Relaxed structures from a DFT study of SiMe3(OH) adsorbed on Si(100)-(2×1), with one Cl on each dimer atom

They can include metastable forms and reference structures, such as a clean host or a free molecule. Learned potentials proposed many of the starting structures, and made any amorphous part.

A slab (C3Cl8H26OSi57), relaxed in r2SCAN+rVV10 with the first 32 atoms held:
95
Lattice="10.8715 0 0 0 10.8715 0 0 0 32" pbc="T T F"
H 0.805 0.805 5.004
H 6.24 0.804 5
H 1.913 1.913 5.004
H 7.35 1.914 5
H 3.523 3.523 5.004
H 8.958 3.522 5
H 4.63 4.63 5.004
H 10.068 4.632 5
H 0.804 6.24 5
H 6.241 6.241 5.004
H 7.348 7.348 5.004
H 1.914 7.35 5
H 3.522 8.958 5
H 8.959 8.959 5.004
H 4.632 10.068 5
H 10.066 10.066 5.004
Si 0 0 5.927
Si 5.436 0 5.927
Si 2.718 2.718 5.927
Si 8.154 2.718 5.927
Si 0 5.436 5.927
Si 5.436 5.436 5.927
Si 2.718 8.154 5.927
Si 8.154 8.154 5.927
Si 4.077 1.359 7.286
Si 9.513 1.359 7.286
Si 1.359 4.077 7.286
Si 6.795 4.077 7.286
Si 4.077 6.795 7.286
Si 9.513 6.795 7.286
Si 1.359 9.513 7.286
Si 6.795 9.513 7.286
Si 8.131 0.023 8.643
Si 5.458 2.696 8.643
Si 10.85 2.74 8.642
Si 8.175 5.414 8.643
Si 2.697 5.457 8.643
Si 0.022 8.133 8.643
Si 5.414 8.176 8.642
Si 2.74 10.85 8.642
Si 1.36 1.36 9.921
Si 4.078 4.076 9.923
Si 6.793 6.795 9.921
Si 9.512 9.514 9.923
Si 6.794 1.359 10.079
Si 9.512 4.075 10.076
Si 1.359 6.795 10.076
Si 4.078 9.513 10.076
Si 10.87 0.004 11.242
Si 2.719 2.717 11.244
Si 5.436 5.437 11.246
Si 8.15 8.155 11.243
Si 5.434 0 11.477
Si 8.153 2.718 11.476
Si 0.002 5.432 11.471
Si 2.72 8.153 11.472
Si 9.579 1.295 12.727
Si 4.009 1.424 12.729
Si 1.425 4.007 12.723
Si 6.728 4.142 12.728
Si 4.142 6.729 12.726
Si 9.444 6.855 12.717
Si 6.857 9.446 12.729
Si 1.297 9.582 12.717
Si 2.21 0.504 13.942
Si 0.501 2.217 13.946
Si 4.929 3.223 13.941
Si 3.217 4.933 13.939
Si 7.649 5.941 13.939
Si 5.936 7.649 13.944
Si 10.366 8.658 13.912
Si 8.657 10.367 13.937
Cl 0.015 2.741 15.869
Cl 5.431 2.728 15.875
Cl 2.709 5.43 15.871
Cl 8.166 5.451 15.872
Cl 5.436 8.137 15.88
Cl 0.009 8.166 15.854
Cl 8.181 10.845 15.881
Cl 2.706 10.864 15.874
H 10.738 5.683 17.055
O 10.828 5.278 17.92
H 1.828 7.849 18.125
H 9.598 8.173 18.518
H 2.662 6.526 18.943
C 1.818 7.217 19.017
Si 0.207 6.29 19.211
C 9.665 7.501 19.376
H 8.711 6.975 19.461
H 1.997 7.867 19.878
H 9.783 8.122 20.268
H 1.085 4.425 20.568
C 0.281 5.157 20.681
H 10.216 4.607 20.799
H 0.462 5.713 21.604

A slab (C3Cl8H26OSi57), relaxed in r2SCAN+rVV10 with the first 32 atoms held:
95
Lattice="10.8715 0 0 0 10.8715 0 0 0 32" pbc="T T F"
H 0.805 0.805 5.004
H 6.24 0.804 5
H 1.913 1.913 5.004
H 7.35 1.914 5
H 3.523 3.523 5.004
H 8.958 3.522 5
H 4.63 4.63 5.004
H 10.068 4.632 5
H 0.804 6.24 5
H 6.241 6.241 5.004
H 7.348 7.348 5.004
H 1.914 7.35 5
H 3.522 8.958 5
H 8.959 8.959 5.004
H 4.632 10.068 5
H 10.066 10.066 5.004
Si 0 0 5.927
Si 5.436 0 5.927
Si 2.718 2.718 5.927
Si 8.154 2.718 5.927
Si 0 5.436 5.927
Si 5.436 5.436 5.927
Si 2.718 8.154 5.927
Si 8.154 8.154 5.927
Si 4.077 1.359 7.286
Si 9.513 1.359 7.286
Si 1.359 4.077 7.286
Si 6.795 4.077 7.286
Si 4.077 6.795 7.286
Si 9.513 6.795 7.286
Si 1.359 9.513 7.286
Si 6.795 9.513 7.286
Si 8.132 0.022 8.642
Si 5.458 2.696 8.643
Si 10.85 2.74 8.643
Si 8.176 5.414 8.643
Si 2.696 5.457 8.642
Si 0.022 8.132 8.643
Si 5.415 8.175 8.643
Si 2.74 10.85 8.643
Si 1.359 1.359 9.921
Si 4.078 4.078 9.922
Si 6.795 6.794 9.923
Si 9.511 9.512 9.921
Si 6.797 1.36 10.076
Si 9.513 4.077 10.078
Si 1.359 6.793 10.076
Si 4.078 9.512 10.076
Si 10.87 0.001 11.241
Si 2.716 2.721 11.243
Si 5.436 5.436 11.247
Si 8.155 8.152 11.245
Si 8.155 2.719 11.476
Si 0 5.436 11.476
Si 2.719 8.152 11.471
Si 5.439 10.87 11.471
Si 9.579 1.292 12.725
Si 4.018 1.428 12.717
Si 1.425 4.013 12.728
Si 6.73 4.144 12.728
Si 4.143 6.731 12.727
Si 9.449 6.861 12.728
Si 6.865 9.447 12.723
Si 1.291 9.575 12.716
Si 2.216 0.503 13.914
Si 0.506 2.212 13.937
Si 4.932 3.222 13.939
Si 3.223 4.934 13.941
Si 7.65 5.941 13.942
Si 5.94 7.654 13.94
Si 10.369 8.661 13.94
Si 8.656 10.371 13.943
Cl 0.027 2.691 15.88
Cl 5.411 2.708 15.876
Cl 2.731 5.428 15.878
Cl 8.146 5.44 15.875
Cl 0.003 8.166 15.873
Cl 5.449 8.168 15.873
Cl 2.71 10.857 15.854
Cl 8.136 10.864 15.867
H 5.245 0.093 17.052
O 5.643 0.052 17.925
H 2.949 9.24 18.253
H 2.881 1.543 18.415
H 4.242 8.382 19.09
C 3.597 9.263 19.133
Si 4.62 10.825 19.227
C 3.515 1.457 19.301
H 4.115 2.369 19.366
H 2.954 9.162 20.011
H 2.859 1.426 20.174
H 6.373 0.8 20.746
H 6.418 9.911 20.651
C 5.752 10.774 20.701
H 5.189 10.711 21.634

A slab (C3Cl8H26OSi57), relaxed in r2SCAN+rVV10 with the first 32 atoms held:
95
Lattice="10.8715 0 0 0 10.8715 0 0 0 32" pbc="T T F"
H 0.805 0.805 5.004
H 6.24 0.804 5
H 1.913 1.913 5.004
H 7.35 1.914 5
H 3.523 3.523 5.004
H 8.958 3.522 5
H 4.63 4.63 5.004
H 10.068 4.632 5
H 0.804 6.24 5
H 6.241 6.241 5.004
H 7.348 7.348 5.004
H 1.914 7.35 5
H 3.522 8.958 5
H 8.959 8.959 5.004
H 4.632 10.068 5
H 10.066 10.066 5.004
Si 0 0 5.927
Si 5.436 0 5.927
Si 2.718 2.718 5.927
Si 8.154 2.718 5.927
Si 0 5.436 5.927
Si 5.436 5.436 5.927
Si 2.718 8.154 5.927
Si 8.154 8.154 5.927
Si 4.077 1.359 7.286
Si 9.513 1.359 7.286
Si 1.359 4.077 7.286
Si 6.795 4.077 7.286
Si 4.077 6.795 7.286
Si 9.513 6.795 7.286
Si 1.359 9.513 7.286
Si 6.795 9.513 7.286
Si 8.132 0.022 8.643
Si 5.458 2.696 8.643
Si 10.85 2.74 8.643
Si 8.176 5.414 8.642
Si 2.696 5.458 8.643
Si 0.021 8.133 8.643
Si 5.414 8.176 8.643
Si 2.74 10.85 8.643
Si 1.358 1.358 9.923
Si 4.078 4.077 9.921
Si 6.796 6.795 9.921
Si 9.512 9.514 9.923
Si 6.794 1.359 10.079
Si 9.51 4.076 10.077
Si 1.358 6.796 10.076
Si 4.077 9.514 10.077
Si 0.001 -0.001 11.247
Si 2.72 2.716 11.242
Si 5.439 5.434 11.242
Si 8.152 8.156 11.244
Si 5.435 0 11.477
Si 8.152 2.718 11.477
Si 10.867 5.438 11.471
Si 2.716 8.157 11.472
Si 9.576 1.291 12.726
Si 4.009 1.424 12.73
Si 1.418 4.008 12.715
Si 6.728 4.144 12.729
Si 4.145 6.734 12.716
Si 9.442 6.861 12.724
Si 6.86 9.446 12.728
Si 1.293 9.577 12.73
Si 2.212 0.504 13.944
Si 0.502 2.215 13.937
Si 4.928 3.224 13.94
Si 3.218 4.934 13.913
Si 7.65 5.938 13.945
Si 5.939 7.648 13.94
Si 10.368 8.652 13.942
Si 8.658 10.366 13.942
Cl 2.697 0.017 15.884
Cl 0.013 2.735 15.868
Cl 5.401 2.75 15.886
Cl 2.72 5.457 15.852
Cl 8.171 5.451 15.869
Cl 5.431 8.145 15.873
Cl 10.856 8.145 15.879
Cl 8.163 10.869 15.876
H 0.171 5.405 17.021
O 10.631 5.372 17.887
H 2.418 3.664 18.231
H 2.554 6.809 18.418
H 1.127 2.807 19.073
C 1.775 3.686 19.113
Si 0.765 5.255 19.201
C 1.898 6.738 19.289
H 1.321 7.664 19.346
H 2.419 3.586 19.991
H 2.539 6.689 20.174
H 9.798 4.375 20.59
C 10.486 5.221 20.659
H 9.888 6.133 20.706
H 0.164 5.13 21.599

A slab (C3Cl8H26OSi57), relaxed in r2SCAN+rVV10 with the first 32 atoms held:
95
Lattice="10.8715 0 0 0 10.8715 0 0 0 32" pbc="T T F"
H 0.805 0.805 5.004
H 6.24 0.804 5
H 1.913 1.913 5.004
H 7.35 1.914 5
H 3.523 3.523 5.004
H 8.958 3.522 5
H 4.63 4.63 5.004
H 10.068 4.632 5
H 0.804 6.24 5
H 6.241 6.241 5.004
H 7.348 7.348 5.004
H 1.914 7.35 5
H 3.522 8.958 5
H 8.959 8.959 5.004
H 4.632 10.068 5
H 10.066 10.066 5.004
Si 0 0 5.927
Si 5.436 0 5.927
Si 2.718 2.718 5.927
Si 8.154 2.718 5.927
Si 0 5.436 5.927
Si 5.436 5.436 5.927
Si 2.718 8.154 5.927
Si 8.154 8.154 5.927
Si 4.077 1.359 7.286
Si 9.513 1.359 7.286
Si 1.359 4.077 7.286
Si 6.795 4.077 7.286
Si 4.077 6.795 7.286
Si 9.513 6.795 7.286
Si 1.359 9.513 7.286
Si 6.795 9.513 7.286
Si 8.132 0.022 8.643
Si 5.457 2.696 8.641
Si 10.85 2.74 8.643
Si 8.176 5.414 8.642
Si 2.696 5.458 8.642
Si 0.022 8.133 8.642
Si 5.414 8.176 8.643
Si 2.739 10.851 8.643
Si 1.359 1.36 9.924
Si 4.077 4.077 9.92
Si 6.795 6.794 9.921
Si 9.514 9.513 9.922
Si 6.795 1.36 10.076
Si 9.512 4.077 10.078
Si 1.358 6.795 10.076
Si 4.076 9.514 10.076
Si -0.001 0.001 11.247
Si 2.717 2.723 11.244
Si 5.437 5.434 11.24
Si 8.154 8.154 11.242
Si 5.435 0.002 11.471
Si 8.152 2.719 11.475
Si 0 5.437 11.475
Si 2.718 8.153 11.472
Si 9.575 1.294 12.726
Si 4.013 1.43 12.722
Si 1.427 4.017 12.728
Si 6.726 4.142 12.726
Si 4.142 6.724 12.717
Si 9.445 6.86 12.724
Si 6.859 9.448 12.72
Si 1.293 9.575 12.726
Si 2.211 0.51 13.924
Si 0.5 2.22 13.936
Si 4.928 3.225 13.942
Si 3.22 4.94 13.948
Si 7.646 5.942 13.937
Si 5.935 7.651 13.927
Si 10.363 8.658 13.936
Si 8.652 10.369 13.938
Cl 2.731 0.036 15.868
Cl 0.013 2.709 15.875
Cl 5.427 2.721 15.875
Cl 2.738 5.475 15.869
Cl 8.135 5.453 15.876
Cl 5.414 8.147 15.852
Cl 10.856 8.15 15.873
Cl 8.152 10.858 15.875
H 2.193 8.786 17.428
O 2.663 8.11 17.92
H 5.102 10.099 18.044
H 5.405 7.031 18.704
H 3.769 0.129 18.77
C 4.458 10.166 18.924
Si 3.542 8.569 19.249
C 4.717 7.157 19.543
H 4.167 6.221 19.663
H 5.09 10.425 19.777
H 5.312 7.313 20.446
H 1.691 9.602 20.537
C 2.414 8.803 20.717
H 1.852 7.89 20.927
H 2.977 9.065 21.616
